Relaxed structures: R-3c AlF3(01-12) on P2/c ScNbO4(010)

1 cell of AlF3(01-12) on 1 of ScNbO4(010), with [2-1-10] along [100]; the film is strained by +2.4% and −0.1% in the plane and +0.1% along its normal. The learned potential PET-MAD placed the film on the substrate, for up to three pairs of terminations. DFT then relaxed up to 6 Å on each side of the interface, with the rest of the substrate held and the rest of the film rigid, and the same atoms of each slab alone.

The interface (12 Al, 36 F, 8 Nb, 32 O and 8 Sc atoms), relaxed in r2SCAN+rVV10:
96
Lattice="4.8177 0 0 0.1017 5.0879 0 0 0 56" pbc="T T F"
O 3.614 2.811 6.737
O 1.344 4.837 6.736
Sc 4.837 1.281 7.389
Nb 2.477 3.823 7.797
O 3.496 0.254 8.372
O 1.362 2.305 8.377
O 3.542 2.808 9.509
O 1.423 4.832 9.509
Nb 2.436 1.275 10.016
Sc 0.078 3.816 10.704
O 3.683 0.456 11.145
O 1.183 2.088 11.145
O 3.739 3.017 12.398
O 1.231 4.614 12.398
Sc 0.025 1.272 12.792
Nb 2.485 3.816 13.549
O 3.47 0.313 13.996
O 1.399 2.231 13.996
O 3.521 2.857 15.187
O 1.45 4.775 15.187
Nb 2.434 1.272 15.634
Sc 0.076 3.816 16.39
O 3.688 0.473 16.785
O 1.181 2.071 16.785
O 3.739 3.017 18.07
O 1.231 4.614 18.07
Sc 0.025 1.272 18.465
Nb 2.485 3.816 19.221
O 3.47 0.313 19.668
O 1.399 2.231 19.668
O 3.521 2.857 20.86
O 1.45 4.775 20.86
Nb 2.434 1.272 21.307
Sc 0.076 3.816 22.063
O 3.688 0.473 22.457
O 1.181 2.071 22.457
O 3.741 3.011 23.639
O 1.225 4.629 23.772
Sc 4.774 1.266 24.176
Nb 2.482 3.733 24.825
O 1.516 2.102 25.177
O 3.655 0.044 25.527
O 3.654 2.582 26.239
O 1.581 4.654 26.599
Nb 2.464 1.234 27.029
Sc 4.713 3.834 27.386
O 1.032 2.103 27.663
O 3.693 0.412 28.366
F 3.063 2.96 28.681
F 0.713 4.022 29.599
F 1.021 1.454 29.995
Al 4.33 0.414 30.142
Al 2.113 2.919 30.223
F 3.053 4.408 30.618
F 3.435 1.828 30.739
F 0.057 0.16 31.873
F 1.504 2.916 31.904
F 2.968 1.245 33.264
F 3.446 3.784 33.318
Al 4.368 0.17 33.611
Al 2.003 2.727 33.628
F 0.568 1.65 33.911
F 1.044 4.198 34.011
F 3.891 0.123 35.358
F 2.472 2.611 35.351
F 0.584 3.585 36.737
F 0.993 1.044 36.784
Al 2.002 2.538 37.087
Al 4.46 5.077 37.086
F 3.405 1.472 37.446
F 3.014 4.026 37.414
F 1.529 2.466 38.818
F 0.11 4.954 38.811
F 2.938 0.84 40.197
F 3.449 3.386 40.244
Al 1.997 2.332 40.546
Al 4.458 4.88 40.547
F 0.55 1.281 40.874
F 1.043 3.814 40.906
F 2.464 2.208 42.271
F 3.985 4.809 42.278
F 0.985 0.641 43.704
F 0.576 3.182 43.657
Al 1.995 2.132 43.972
Al 4.457 4.672 44.053
F 3.002 3.611 44.329
F 3.393 1.073 44.376
F 1.466 2.087 45.677
F 4.889 4.559 45.819
F 3.032 0.606 47.185
F 3.406 3.037 47.232
Al 1.973 1.997 47.331
Al 4.469 4.528 47.675
F 0.697 0.898 47.866
F 1.062 3.381 47.906
F 3.968 4.507 49.267

The strained slab of R-3c AlF3(01-12) alone (12 Al and 36 F atoms), relaxed in r2SCAN+rVV10:
48
Lattice="4.8177 0 0 0.1017 5.0879 0 0 0 34.56" pbc="T T F"
F 2.518 2.868 6.853
F 0.858 1.421 8.242
F 0.614 4.025 8.197
Al 2.015 2.868 8.437
Al 4.407 0.313 8.766
F 3.344 1.699 8.938
F 3.083 4.354 8.867
F 1.585 2.842 10.28
F 0.101 0.213 10.419
F 3.001 1.252 11.718
F 3.459 3.802 11.768
Al 2.022 2.725 12.04
Al 4.383 0.178 12.124
F 0.593 1.655 12.394
F 1.057 4.184 12.456
F 3.891 0.125 13.822
F 2.471 2.612 13.816
F 0.993 1.045 15.248
F 0.584 3.586 15.202
Al 2.002 2.539 15.551
Al 4.46 5.078 15.55
F 3.405 1.473 15.911
F 3.013 4.027 15.879
F 1.529 2.467 17.282
F 0.109 4.955 17.276
F 2.938 0.841 18.662
F 3.449 3.387 18.708
Al 1.996 2.333 19.011
Al 4.457 4.881 19.011
F 0.549 1.282 19.339
F 1.043 3.816 19.371
F 2.463 2.21 20.736
F 3.984 4.81 20.743
F 0.576 3.183 22.122
F 0.985 0.642 22.169
Al 1.995 2.133 22.437
Al 4.457 4.673 22.518
F 3.392 1.074 22.841
F 3.002 3.613 22.794
F 1.465 2.088 24.141
F 4.889 4.56 24.284
F 3.031 0.607 25.65
F 3.406 3.038 25.697
Al 1.972 1.999 25.796
Al 4.469 4.529 26.14
F 0.696 0.899 26.33
F 1.062 3.382 26.371
F 3.967 4.508 27.731
